Relaxed structures: amorphous SiO2/HfO2 with an oxide layer of 75% La and 25% Ta

Each slab has the added oxide between SiO2 below and HfO2 above. Learned potentials melted, quenched and relaxed it. DFT then relaxed only its middle, for up to 12 steps.

A slab (Hf24La6O110Si24Ta2), relaxed in r2SCAN:
166
Lattice="10.5 0 0 0 10.5 0 0 0 30" pbc="T T F"
O 3.967 4.629 5.335
O 3.258 1.998 5.57
O 1.226 3.705 5.626
O 4.621 7.228 5.668
Si 2.859 3.557 5.93
O 6.643 5.344 5.998
Si 5.016 5.669 6.082
O 6.356 9.007 6.332
O 9.648 1.973 6.398
O 9.304 4.615 6.378
O 8.404 7.239 6.436
O 3.869 9.921 6.387
Si 10.417 3.417 6.609
Si 4.815 8.59 6.602
O 8.76 9.915 6.559
Si 3.644 0.997 6.817
Si 8.084 5.656 6.763
Si 7.81 8.662 6.964
Si 8.967 0.831 7.347
O 5.014 1.647 7.405
O 2.965 3.715 7.541
O 4.716 5.544 7.66
O 7.546 1.38 7.905
O 2.458 1.23 7.959
O 0.539 3.223 8.127
O 4.599 8.04 8.131
O 2.336 6.853 8.315
O 8.011 5.58 8.391
Si 2.073 2.758 8.493
O 9.85 0.458 8.642
Si 6.07 1.26 8.553
Si 3.93 6.607 8.557
O 7.625 8.585 8.597
O 5.637 10.237 8.921
O 10.43 6.488 9.115
O 0.984 8.976 9.207
Si 1.235 7.392 9.389
Si 9.04 5.828 9.594
Si 6.58 9.158 9.673
O 5.965 2.183 9.862
Si 0.124 10.207 9.891
O 2.519 3.124 9.997
O 4.08 6.076 10.077
O 9.302 4.391 10.276
O 5.752 8.092 10.548
O 0.873 0.992 10.598
O 8.335 6.766 10.686
O 7.407 10.033 10.765
O 1.828 7.135 10.898
O 9.95 9.456 11.177
Si 5.986 2.519 11.44
Si 3.157 6.352 11.386
Si 2.94 3.369 11.529
O 7.218 3.522 11.717
Si 8.802 3.896 11.73
O 4.498 3.043 11.818
O 9.762 2.655 12.04
O 2.735 4.915 12.013
Si 0.534 1.637 12.082
Si 5.587 7.773 12.132
Si 8.251 6.681 12.302
Si 7.026 10.321 12.293
O 6.237 1.221 12.386
O 4.074 7.244 12.403
O 1.917 2.495 12.474
O 6.65 6.68 12.636
O 8.922 5.219 12.731
O 8.954 7.942 12.924
O 5.92 9.215 12.872
Si 9.798 9.47 12.857
O 0.191 0.455 13.087
O 8.31 10.292 13.26
O 0.364 8.806 13.996
O 10.362 3.053 14.822
O 7.108 4.682 14.852
O 1.156 6.003 15.007
La 2.128 3.601 15.201
O 4.348 4.539 15.326
O 5.693 1.939 15.538
Ta 0.804 7.771 15.478
La 6.377 10.173 15.466
La 9.323 4.947 15.57
O 2.757 8.262 15.69
O 2.046 1.226 15.941
Ta 5.985 3.724 15.922
O 6.503 7.955 16.034
O 9.625 7.299 16.177
La 10.066 1.421 16.384
O 8.302 10.382 16.517
La 4.698 6.837 16.563
Hf 2.702 10.065 16.721
O 8.019 3.363 16.972
O 0.852 3.918 17.108
O 0.856 9.233 17.07
O 4.645 9.61 17.172
O 5.514 4.596 17.596
La 8.222 8.514 17.933
O 2.955 5.048 18.745
O 5.909 7.384 18.705
O 2.645 10.358 18.728
O 10.001 2.183 18.758
O 10.221 7.416 18.83
O 6.192 2.309 18.893
Hf 8.111 3.331 18.95
O 2.926 7.82 18.886
O 2.93 2.561 18.953
Hf 1.191 3.811 19.043
Hf 4.69 9.053 19.199
Hf 4.623 3.8 19.256
O 9.603 4.681 19.335
Hf 1.026 8.968 19.256
O 9.697 9.982 19.286
O 6.593 9.93 19.372
O 6.959 4.7 19.841
Hf 6.216 1.066 20.433
Hf 10.03 1.053 20.443
Hf 2.817 1.151 20.419
Hf 9.985 6.329 20.432
Hf 2.896 6.374 20.352
Hf 6.295 6.435 20.462
O 1.228 5.205 20.571
O 4.457 10.465 20.616
O 4.58 5.224 20.668
O 8.136 2.021 20.75
O 8.134 7.304 20.816
O 1.21 10.399 20.76
O 1.095 2.45 20.851
O 4.606 2.449 20.936
O 1.141 7.699 20.923
O 4.622 7.757 20.927
O 2.87 1.235 22.574
O 6.367 1.237 22.572
O 9.865 1.235 22.569
O 2.869 6.485 22.572
O 6.363 6.486 22.574
O 9.868 6.484 22.57
O 2.871 3.762 22.765
O 6.364 3.763 22.766
O 9.869 3.76 22.765
O 2.87 9.012 22.765
O 6.366 9.014 22.764
O 9.868 9.012 22.764
Hf 1.12 2.646 23.052
Hf 4.617 2.645 23.056
Hf 8.117 2.647 23.054
Hf 1.118 7.898 23.051
Hf 4.618 7.895 23.055
Hf 8.117 7.898 23.053
Hf 2.87 5.232 24.156
Hf 6.367 5.231 24.158
Hf 9.869 5.232 24.153
Hf 2.87 10.481 24.156
Hf 6.368 10.483 24.156
Hf 9.869 10.485 24.154
O 1.114 1.278 24.526
O 4.622 1.276 24.532
O 8.12 1.276 24.529
O 1.115 6.526 24.523
O 4.618 6.525 24.53
O 8.12 6.523 24.524
O 1.121 4.084 24.579
O 4.616 4.082 24.587
O 8.117 4.082 24.58
O 1.121 9.336 24.578
O 4.619 9.333 24.583
O 8.117 9.334 24.58

A slab (Hf24La6O110Si24Ta2), relaxed in r2SCAN:
166
Lattice="10.5 0 0 0 10.5 0 0 0 30" pbc="T T F"
O 2.502 4.258 5.245
O 5.231 5.897 5.467
O 10.445 3.09 5.663
Si 3.899 4.96 5.894
O 7.493 2.953 6.088
O 7.966 6.501 6.123
O 4.702 3.563 6.222
Si 1.437 3.488 6.258
Si 9.06 3.06 6.603
Si 6.396 6.218 6.611
O 0.376 6.528 6.636
O 2.119 2.193 6.922
O 3.147 6.063 6.867
Si 6.14 3.351 6.971
Si 9.309 6.097 7.006
O 9.16 4.525 7.248
O 6.425 4.864 7.548
O 5.918 7.503 7.466
O 9.197 1.808 7.637
O 1.319 4.409 7.618
Si 1.668 5.991 7.557
O 5.834 2.175 8.041
O 5.696 10.062 8.205
O 3.481 0.656 8.287
Si 2.323 1.757 8.474
O 9.209 6.753 8.455
Si 6.169 8.598 8.626
Si 5.029 0.92 8.705
O 7.749 8.847 8.817
O 0.892 1.212 8.996
O 1.892 6.64 9.037
Si 9.854 1.72 9.119
Si 8.836 7.869 9.482
O 2.97 2.747 9.608
O 9.643 3.099 9.941
O 5.335 8.274 9.932
O 10.153 8.703 9.852
O 9.326 0.616 10.203
O 5.076 1.278 10.296
Si 1.497 6.092 10.549
Si 4 2.395 10.838
O 0.144 5.261 10.796
O 8.207 7.232 10.836
O 2.743 5.19 11.002
Si 10.066 9.887 10.954
O 4.801 3.731 11.311
Si 9.917 3.883 11.38
O 1.403 7.363 11.535
Si 5.003 8.017 11.466
O 5.014 6.418 11.57
O 1.045 9.937 11.625
Si 4.116 5.113 11.822
O 3.62 8.803 11.81
O 8.866 9.482 12.043
O 3.25 1.738 12.087
O 8.489 4.294 12.115
Si 8.027 8.07 12.199
Si 2.009 8.712 12.197
O 6.38 8.47 12.32
O 0.271 3.081 12.466
O 3.855 5.167 13.389
O 8.425 7.348 13.546
La 7.2 0.668 13.659
Si 3.528 1.464 13.672
Si 7.987 4.363 13.696
O 1.817 8.502 13.769
O 6.76 5.446 13.918
O 4.947 0.797 13.963
O 7.368 2.939 14.23
O 2.382 0.521 14.284
O 3.206 2.89 14.401
O 4.535 7.774 14.416
O 9.455 0.81 14.533
Ta 6.313 7.274 14.516
Si 3.192 4.495 14.675
O 9.271 4.653 14.679
La 0.535 2.663 14.757
O 1.638 4.894 14.816
La 0.167 6.72 14.753
O 6.998 9.057 14.874
Hf 3.047 9.357 15.324
O 4.041 4.804 16.004
Si 9.114 0.566 16.1
O 7.453 0.614 16.244
O 2.011 7.837 16.208
O 6.34 7.014 16.322
O 9.595 9.624 16.626
O 4.67 9.216 16.689
La 7.268 3.188 16.835
O 1.956 10.238 16.837
O 9.53 1.904 16.915
O 10.146 7.063 16.934
Hf 6.643 9.254 16.929
O 2.221 2.549 17.047
O 5.241 1.933 17.417
La 4.048 6.891 17.418
Ta 0.74 8.776 17.61
Hf 3.887 3.529 17.71
O 5.725 4.476 18.255
O 8.384 4.631 18.311
O 7.466 8.017 18.307
Hf 1.986 1.208 18.505
Hf 8.926 6.553 18.532
O 3.055 5.151 18.639
O 0.458 10.431 18.731
O 2.074 8.163 18.83
O 6.644 10.213 18.83
O 9.965 8.29 19.127
Hf 5.261 1.179 19.246
O 3.542 10.448 19.224
O 3.592 2.453 19.389
O 0.445 2.35 19.512
La 9.017 0.808 19.57
O 6.961 2.348 19.56
O 4.607 7.243 19.768
O 10.413 5.91 19.856
Hf 6.962 4.436 19.997
O 7.556 6.477 20.208
Hf 6.919 8.451 20.356
Hf 0.094 3.984 20.52
Hf 3.5 5.483 20.544
Hf 3.428 8.801 20.482
Hf 0.52 7.774 20.746
O 2.275 6.979 21.026
O 8.511 9.504 20.978
O 5.298 9.569 21.039
O 8.701 4.07 21.071
O 1.907 4.375 21.133
O 5.257 4.643 21.052
O 1.612 9.487 21.116
O 0.01 3.028 22.721
O 3.508 3.028 22.721
O 7.01 3.031 22.72
O 0.011 8.279 22.723
O 3.509 8.279 22.724
O 7.013 8.28 22.723
O 0.014 0.304 22.917
O 3.514 0.304 22.917
O 7.014 0.306 22.915
O 0.016 5.556 22.918
O 3.515 5.555 22.917
O 7.015 5.557 22.915
Hf 1.764 4.44 23.207
Hf 5.265 4.441 23.205
Hf 8.765 4.442 23.205
Hf 1.763 9.691 23.209
Hf 5.264 9.692 23.206
Hf 8.764 9.692 23.207
Hf 0.014 1.777 24.305
Hf 3.515 1.777 24.306
Hf 7.015 1.778 24.304
Hf 0.016 7.027 24.308
Hf 3.516 7.025 24.308
Hf 7.016 7.026 24.307
O 1.765 0.629 24.731
O 5.266 0.63 24.73
O 8.764 0.63 24.731
O 1.761 3.07 24.68
O 5.262 3.071 24.676
O 8.761 3.071 24.677
O 1.767 5.878 24.732
O 5.267 5.88 24.731
O 8.765 5.88 24.731
O 1.761 8.32 24.683
O 5.262 8.321 24.679
O 8.764 8.321 24.681

A slab (Hf24La6O110Si24Ta2), relaxed in r2SCAN:
166
Lattice="10.5 0 0 0 10.5 0 0 0 29" pbc="T T F"
O 4.016 4.548 5.024
O 1.372 5.433 5.143
O 9.2 5.596 5.096
O 5.059 8.904 5.104
O 6.581 5.103 5.23
O 3.246 7.139 5.203
O 7.426 7.683 5.269
O 7.062 10.428 5.342
O 5.934 2.507 5.387
O 8.515 2.015 5.491
O 2.529 9.743 5.482
Si 2.9 5.617 5.611
O 0.161 3.307 5.663
Si 5.436 4.038 5.695
Si 7.759 6.128 5.678
O 0.315 0.647 5.793
Si 0.003 4.905 5.817
Si 3.629 8.592 5.775
Si 6.535 8.962 5.77
Si 7.073 1.446 5.921
Si 9.963 1.967 6.193
Si 1.467 10.311 6.566
O 2.956 5.472 7.236
O 5.168 4.098 7.31
O 7.894 6.068 7.289
O 0.84 8.974 7.285
O 10.377 5.223 7.415
O 3.792 8.636 7.411
O 6.391 8.9 7.409
O 7.075 1.338 7.539
O 2.117 0.875 7.64
O 9.82 1.981 7.813
O 5.305 6.587 7.77
O 8.967 9.931 7.92
Si 4.356 5.309 8.034
O 4.625 1.343 8.119
Si 5.158 8.145 8.152
Si 9.157 5.873 8.268
Si 8.715 0.952 8.357
Si 10.148 8.879 8.457
O 9.626 7.37 8.659
Si 3.08 1.339 8.846
Si 5.986 1.779 8.877
O 6.568 3.263 9.154
O 8.838 4.785 9.437
O 2.789 2.729 9.515
O 4.203 5.214 9.645
O 5.101 8.461 9.706
O 8.593 1.494 9.791
O 2.893 0.165 9.972
O 10.401 9.407 9.951
O 6.317 0.932 10.197
Si 7.551 4.101 10.173
O 6.715 5.42 10.572
Si 5.154 5.396 10.992
Si 7.683 1.341 11.219
Si 4.735 8.334 11.282
O 7.811 3.067 11.432
Si 2.553 10.23 11.493
O 3.221 8.772 11.641
Si 10.045 9.699 11.55
O 4.81 6.794 11.7
O 8.872 0.3 11.76
La 2.797 3.215 11.857
O 4.892 4.205 12.001
O 1.013 10.3 11.969
O 5.823 9.206 12.063
O 3.331 0.798 12.449
O 9.602 8.403 12.386
O 6.739 1.166 12.625
Si 6.314 10.205 13.239
O 8.102 6.007 13.324
O 1.597 4.073 13.395
Ta 8.556 7.642 13.921
O 7.571 9.524 13.947
O 4.267 2.546 13.984
La 6.555 3.447 13.996
Si 3.797 1.004 14.065
O 5.081 10.495 14.269
La 10.339 4.701 14.82
O 2.528 0.764 14.956
O 9.911 7.14 15.039
O 5.417 5.088 15.198
La 3.172 4.274 15.477
O 7.369 7.673 15.534
O 1.614 5.932 15.594
O 7.984 4.389 15.709
O 7.089 1.964 15.872
O 9.829 0.35 15.959
O 1.402 8.885 15.954
O 1.025 3.109 16.153
Hf 1.238 0.239 16.402
Hf 6.726 6.027 16.365
La 7.781 10.183 16.387
Hf 0.754 7.279 16.808
O 3.828 2.543 16.935
Hf 7.553 3.169 17.419
O 0.043 5.375 17.712
O 9.653 8.432 17.747
O 5.506 6.729 17.818
O 2.855 9.977 17.941
O 7.735 5.329 18
O 5.841 9.46 18.03
Hf 0.934 3.369 18.077
O 2.378 7.295 18.112
O 5.803 3.907 18.174
O 2.688 4.578 18.167
O 0.726 1.137 18.262
O 9.373 3.208 18.391
Hf 4.159 8.28 18.468
O 7.381 1.333 18.55
Ta 4.058 3.069 18.672
O 2.344 2.389 19.413
O 4.64 1.479 19.52
Hf 9.358 5.283 19.467
Hf 6.079 0.099 19.596
Hf 2.409 0.37 19.607
Hf 6.122 5.588 19.573
Hf 2.315 5.939 19.681
Hf 9.514 8.309 19.672
La 9.421 1.274 19.756
O 0.393 6.878 19.872
O 4.16 6.893 19.923
O 8.076 6.918 19.856
O 0.697 4.324 20.124
O 7.679 4.26 20.245
O 4.372 4.401 20.182
O 4.201 9.553 20.15
O 7.944 9.733 20.167
O 0.649 9.769 20.183
O 2.506 0.339 21.836
O 6.009 0.337 21.834
O 9.506 0.338 21.839
O 2.508 5.586 21.825
O 6.01 5.588 21.824
O 9.508 5.586 21.823
O 2.508 3.058 22.023
O 6.005 3.059 22.024
O 9.506 3.059 22.025
O 2.508 8.312 22.028
O 6.006 8.311 22.027
O 9.508 8.311 22.029
Hf 0.757 4.173 22.305
Hf 4.257 4.172 22.308
Hf 7.756 4.173 22.306
Hf 0.757 9.426 22.321
Hf 4.258 9.424 22.318
Hf 7.757 9.425 22.319
Hf 2.507 1.589 23.418
Hf 6.006 1.587 23.417
Hf 9.505 1.591 23.419
Hf 2.507 6.834 23.41
Hf 6.006 6.834 23.41
Hf 9.506 6.833 23.41
O 0.758 0.292 23.795
O 4.261 0.29 23.792
O 7.755 0.292 23.795
O 0.757 2.734 23.835
O 4.255 2.732 23.838
O 7.755 2.734 23.836
O 0.757 5.538 23.78
O 4.258 5.538 23.781
O 7.76 5.539 23.78
O 0.757 7.978 23.839
O 4.255 7.978 23.84
O 7.755 7.979 23.839

A slab (Hf24La6O110Si24Ta2), relaxed in r2SCAN:
166
Lattice="10.5 0 0 0 10.5 0 0 0 30" pbc="T T F"
O 6.726 3.791 5.44
O 4.233 2.712 5.51
O 1.91 1.123 5.899
O 9.252 4.657 5.936
Si 5.255 3.833 6.125
O 4.84 5.424 6.104
O 0.233 6.815 6.253
O 0.331 9.541 6.275
Si 3.357 1.663 6.426
Si 7.985 3.82 6.468
O 4.16 0.255 6.654
O 8.543 8.26 6.728
O 8.288 2.269 6.786
Si 10.364 5.351 6.891
Si 10.164 8.204 6.888
Si 1.011 0.326 7.001
O 1.026 4.237 7.034
O 6.202 9.382 7.128
O 4.175 7.852 7.26
Si 4.406 6.244 7.469
Si 4.647 9.438 7.507
O 10.489 1.35 7.706
O 2.946 2.609 7.707
O 5.408 3.419 7.721
Si 7.622 9.087 7.781
O 7.623 4.59 7.858
O 3.037 5.492 7.86
Si 8.918 1.454 8.024
Si 2.288 4.052 8.035
O 8.337 10.475 8.118
O 1.908 10.267 8.225
O 9.9 5.67 8.423
O 10.433 8.205 8.502
Si 6.268 4.406 8.711
O 5.475 5.844 8.678
O 4.267 9.809 9.048
O 7.386 8.302 9.166
O 8.599 2.178 9.422
Si 10.288 6.881 9.429
Si 2.742 9.977 9.567
O 2.135 4.036 9.66
O 2.128 8.565 10.076
O 6.411 3.868 10.215
O 0.79 6.113 10.395
O 9.266 7.474 10.626
Si 8.039 8.602 10.629
O 8.36 10.203 10.679
O 2.839 0.559 10.775
Si 8.759 1.275 10.795
Si 2.042 5.178 10.809
O 3.188 6.339 10.998
O 10.271 1.191 11.368
Si 2.584 7.81 11.449
O 7.716 1.903 11.848
Ta 6.764 3.798 12.14
O 7.362 8.365 12.059
O 3.497 8.995 12.138
O 1.828 4.372 12.193
Si 3.155 0.089 12.336
O 5.532 5.209 12.537
O 1.351 7.587 12.467
O 8.257 4.737 12.556
Si 0.252 1.139 12.925
O 1.748 0.534 13.086
O 4.398 0.709 13.149
La 8.88 6.848 13.254
La 6.785 0.23 13.4
O 0.119 2.674 13.401
O 6.092 2.773 13.557
Si 1.106 3.969 13.594
O 3.854 6.96 13.7
O 9.722 0.179 13.797
Si 5.172 6.073 13.863
O 0.275 5.271 14.159
Hf 1.997 7.473 14.367
O 6.552 6.717 14.456
O 2.11 3.467 14.761
O 0.016 8.231 14.75
O 4.601 5.019 15.02
O 8.102 9.029 14.986
O 2.702 9.111 14.992
Si 9.638 9.576 15.081
La 4.32 2.541 15.156
O 6.933 1.079 15.568
O 2.236 6.16 15.94
O 8.822 3.39 16.139
Si 3.703 5.558 16.304
O 10.124 10.309 16.439
La 0.309 4.572 16.542
La 7.127 7.436 16.674
Ta 7.502 2.318 16.807
O 6.027 3.5 16.771
La 2.147 10.136 16.782
O 4.075 0.886 17.041
O 4.552 6.736 17.037
O 3.52 4.154 17.105
O 9.201 6.435 17.118
O 8.623 1.615 18.255
O 1.039 1.375 18.36
O 0.889 5.731 18.514
O 6.077 8.724 18.535
O 8.705 8.914 18.458
O 6.195 1.886 18.605
Hf 4.969 3.77 18.597
O 6.264 5.572 18.611
O 0.805 8.911 18.55
O 3.533 9.055 18.612
Hf 9.897 0.119 18.722
Hf 10.02 7.275 18.767
Hf 4.617 0.405 18.963
Hf 4.652 7.196 19.084
O 3.702 2.342 19.328
O 3.781 5.234 19.423
O 8.488 3.701 20.022
Hf 1.905 1.861 20.11
O 8.491 7.003 20.074
Hf 7.35 8.919 20.107
Hf 7.498 1.954 20.167
Hf 7.371 5.302 20.245
Hf 1.966 5.555 20.191
Hf 2.087 9 20.185
O 8.523 0.166 20.316
O 3.173 0.213 20.412
O 3.162 7.324 20.445
O 5.98 0.121 20.557
O 0.623 0.164 20.588
O 1.144 3.699 20.576
O 5.955 3.681 20.583
O 0.656 7.226 20.622
O 5.971 7.235 20.671
O 1.874 1.944 22.284
O 7.124 1.947 22.284
O 1.872 5.434 22.286
O 7.123 5.437 22.286
O 1.87 8.935 22.282
O 7.12 8.94 22.28
O 4.596 1.937 22.484
O 9.845 1.938 22.478
O 4.594 5.435 22.485
O 9.844 5.437 22.482
O 4.592 8.933 22.478
O 9.843 8.938 22.472
Hf 0.458 0.188 22.764
Hf 5.705 0.185 22.766
Hf 0.461 3.688 22.768
Hf 5.711 3.687 22.772
Hf 0.457 7.187 22.765
Hf 5.706 7.185 22.768
Hf 3.122 1.934 23.871
Hf 8.372 1.936 23.868
Hf 3.12 5.432 23.873
Hf 8.372 5.437 23.871
Hf 3.119 8.931 23.869
Hf 8.371 8.937 23.864
O 1.824 0.188 24.238
O 7.075 0.19 24.237
O 1.827 3.687 24.246
O 7.078 3.69 24.247
O 1.823 7.184 24.241
O 7.076 7.191 24.239
O 4.264 0.179 24.291
O 9.516 0.185 24.289
O 4.27 3.683 24.298
O 9.52 3.685 24.291
O 4.265 7.184 24.296
O 9.516 7.19 24.29

A slab (Hf24La6O110Si24Ta2), relaxed in r2SCAN:
166
Lattice="10.5 0 0 0 10.5 0 0 0 30" pbc="T T F"
O 2.177 1.953 5.132
O 4.917 3.121 5.394
O 10.025 1.533 5.55
O 7.594 2.522 5.646
O 1.139 9.95 5.652
O 7.888 10.375 5.779
Si 1.027 1.058 5.91
Si 3.613 2.255 5.904
O 4.228 0.771 6.078
Si 8.544 1.323 6.194
Si 6.32 3.353 6.231
O 6.665 4.953 6.238
O 7.317 7.693 6.176
O 0.892 7.412 6.39
O 9.104 5.886 6.511
O 3.289 8.769 6.529
O 0.946 4.78 6.732
Si 1.653 8.799 6.699
Si 7.544 6.204 6.818
Si 7.343 9.203 6.779
Si 0.102 6.146 7.04
Si 4.272 9.977 7.048
O 3.107 3.1 7.205
O 5.803 9.532 7.17
O 1.308 1.248 7.515
O 6.145 2.661 7.709
Si 2.081 4.221 7.74
O 8.712 1.345 7.839
O 3.034 5.487 8.095
O 8.376 9.32 8.059
O 1.35 9.315 8.24
O 3.615 0.023 8.433
O 7.179 6.339 8.397
Si 2.012 0.276 8.627
O 10.498 6.438 8.62
Si 8.544 0.18 8.963
Si 6.831 2.572 9.233
O 1.459 3.558 9.187
O 7.767 3.942 9.348
O 7.297 1.001 9.633
Si 3.44 6.169 9.586
O 4.662 7.274 9.664
Si 7.421 5.492 9.769
O 9.773 0.014 9.948
O 1.873 0.843 10.104
O 2.18 7.044 10.08
Si 10.163 6.416 10.207
O 5.806 2.779 10.408
O 8.613 6.292 10.446
La 3.685 2.704 10.599
Si 0.633 3.536 10.701
O 3.618 5.01 10.676
O 9.89 2.442 10.796
O 0.225 5.061 10.88
O 6.287 5.816 10.87
Si 5.587 7.297 11.06
O 0.078 7.714 11.095
O 6.648 8.593 11.12
Si 9.634 0.902 11.328
Si 1.651 7.657 11.482
Si 1.894 0.196 11.611
O 2.312 9.164 11.566
O 1.654 3.183 11.91
O 8.333 0.23 11.993
O 0.423 0.443 12.211
Si 7.001 9.789 12.199
O 5.735 0.274 12.344
O 2.972 1.012 12.444
O 4.722 7.317 12.412
O 4.48 3.266 12.763
O 1.995 6.983 12.87
La 3.512 5.293 13.275
O 7.601 2.645 13.352
Hf 5.742 2.005 13.465
O 10.147 2.511 13.63
O 7.267 9.133 13.68
O 8.909 4.971 13.842
Hf 1.51 1.991 13.945
La 3.737 9.292 13.861
Si 8.856 3.358 14.054
O 1.772 0.118 14.509
O 4.837 0.753 14.848
O 2.499 3.347 15.029
O 5.902 2.993 15.318
O 5.328 8.067 15.367
O 4.522 5.376 15.499
Ta 7.003 8.744 15.509
O 8.919 3.403 15.725
Hf 9.017 5.628 15.723
O 8.441 7.55 15.782
O 2.777 8.488 15.755
O 0.721 1.839 16.204
Si 5.509 4.312 16.193
O 0.365 5.902 16.187
O 6.878 10.382 16.333
O 6.927 5.116 16.541
La 1.182 9.905 16.597
Hf 5.424 1.363 16.657
Hf 2.219 2.988 17.001
La 3.827 7.122 17.092
O 3.306 1.157 17.257
O 4.606 3.392 17.292
Hf 9.475 2.331 17.374
O 7.31 2.165 17.525
O 9.733 0.377 17.8
O 6.578 7.904 17.805
O 2.586 4.964 17.857
O 0.41 3.64 17.958
O 8.989 5.707 17.997
O 1.623 7.588 18.128
Hf 0.623 5.711 18.192
Ta 7.146 6.217 18.32
O 5.395 5.527 18.437
O 5.403 0.449 18.689
O 1.551 10.434 19.06
Hf 3.384 0.681 19.333
Hf 3.992 4.338 19.277
Hf 7.048 1.546 19.375
O 2.605 2.706 19.402
O 9.024 2.275 19.577
Hf 9.979 0.15 19.801
O 5.508 2.903 19.772
O 3.691 9.139 19.788
O 7.908 10.235 19.818
Hf 1.784 8.166 20.057
La 6.044 8.809 20.12
O 3.62 6.168 20.223
O 0.665 6.301 20.179
O 7.217 6.561 20.161
O 0.051 8.945 20.463
O 0.321 3.933 21.241
O 7.382 4.088 21.202
O 3.683 1.276 21.33
O 0.298 1.372 21.349
O 3.816 3.925 21.362
O 7.229 1.639 21.491
Hf 2.022 2.981 21.624
Hf 9.078 3.064 21.656
Hf 5.675 3.131 21.785
O 2.049 7.461 22.028
O 5.551 7.46 22.023
O 9.063 7.456 22.027
Hf 0.321 5.923 22.227
Hf 3.82 5.926 22.225
Hf 7.325 5.924 22.225
O 2.07 4.938 22.724
O 5.571 4.94 22.722
O 9.069 4.934 22.732
O 2.054 10.031 22.705
O 5.559 10.033 22.693
O 9.054 10.027 22.708
Hf 3.801 0.632 23.242
Hf 0.299 0.629 23.252
Hf 7.302 0.631 23.254
O 2.059 1.967 23.407
O 5.558 1.967 23.409
O 9.06 1.964 23.425
Hf 2.056 8.363 23.834
Hf 5.557 8.368 23.829
Hf 9.06 8.36 23.835
O 0.311 7.109 23.972
O 3.81 7.113 23.966
O 7.31 7.115 23.963
O 3.812 9.554 24.545
O 0.306 9.55 24.554
O 7.3 9.553 24.554
